Relaxed crystal structures

Ba2LaTaO6 (R-3), relaxed in r2SCAN:
{"group": "R-3", "cell": {"a": 6.156, "c": 14.81}, "sites": [["Ba", "6c", 0, 0, 0.2524], ["La", "3a", 0, 0, 0], ["Ta", "3b", 0, 0, 0.5], ["O", "18f", 0.2435, 0.3672, 0.089]]}

Ba2LaVO6 (Cmc21), relaxed in r2SCAN:
{"group": "Cmc2_1", "cell": {"a": 10.048, "b": 12.443, "c": 5.887}, "sites": [["Ba", "8b", 0.303, 0.1034, 0.75], ["La", "4a", 0, 0.0896, 0.2786], ["V", "4a", 0, 0.2979, 0.7031], ["O", "8b", 0.1437, 0.0101, 0.0152], ["O", "8b", 0.1339, 0.2421, 0.5665], ["O", "4a", 0, 0.276, 0.9924], ["O", "4a", 0, 0.4322, 0.634]]}

Sr2LaVO6 (Cmc21), relaxed in r2SCAN:
{"group": "Cmc2_1", "cell": {"a": 9.476, "b": 11.999, "c": 5.771}, "sites": [["Sr", "8b", 0.303, 0.102, 0.75], ["La", "4a", 0, 0.0951, 0.2743], ["V", "4a", 0, 0.3082, 0.7063], ["O", "8b", 0.1516, 0.0084, 0.0113], ["O", "8b", 0.1424, 0.2482, 0.5727], ["O", "4a", 0, 0.2917, 1.0045], ["O", "4a", 0, 0.445, 0.6193]]}

Sr2LuVO6 (Cmc21), relaxed in r2SCAN:
{"group": "Cmc2_1", "cell": {"a": 9.511, "b": 11.641, "c": 5.541}, "sites": [["Sr", "8b", 0.302, 0.1022, 0.75], ["Lu", "4a", 0, 0.0806, 0.3038], ["V", "4a", 0, 0.2966, 0.6926], ["O", "8b", 0.1433, 0.0188, 0.0309], ["O", "8b", 0.1385, 0.2341, 0.5442], ["O", "4a", 0, 0.282, 0.0007], ["O", "4a", 0, 0.4383, 0.6047]]}
